Relaxed crystal structures

Li2CaPd2O4 (C2/m), relaxed in r2SCAN:
{"group": "C2/m", "cell": {"a": 10.101, "b": 3.056, "c": 7.532, "beta": 116.91}, "sites": [["Ca", "2a", 0, 0, 0], ["Li", "4i", 0.6389, 0, 0.4039], ["Pd", "4i", 0.8388, 0, 0.2524], ["O", "4i", 0.4447, 0, 0.188], ["O", "4i", 0.2285, 0, 0.3115]]}

Li2CdPd2O4 (C2/m), relaxed in r2SCAN:
{"group": "C2/m", "cell": {"a": 10.419, "b": 3.008, "c": 7.352, "beta": 116.85}, "sites": [["Cd", "2a", 0, 0, 0], ["Li", "4i", 0.64, 0, 0.4064], ["Pd", "4i", 0.8328, 0, 0.2462], ["O", "4i", 0.4491, 0, 0.2021], ["O", "4i", 0.2205, 0, 0.3004]]}

Li2HgPd2O4 (C2/m), relaxed in r2SCAN:
{"group": "C2/m", "cell": {"a": 10.238, "b": 3.003, "c": 8.235, "beta": 115.01}, "sites": [["Hg", "2b", 0, 0.5, 0], ["Li", "4i", 0.6452, 0, 0.3995], ["Pd", "4i", 0.8424, 0, 0.2671], ["O", "4i", 0.4537, 0, 0.2183], ["O", "4i", 0.2477, 0, 0.3424]]}

Be2PdS3 (Imm2), relaxed in r2SCAN:
{"group": "Imm2", "cell": {"a": 10.668, "b": 3.386, "c": 5.306}, "sites": [["Be", "4c", 0.3223, 0, 0.02], ["Pd", "2a", 0, 0, 0.0436], ["S", "2b", 0, 0.5, 0.3285], ["S", "4c", 0.3191, 0.5, 0.2434]]}
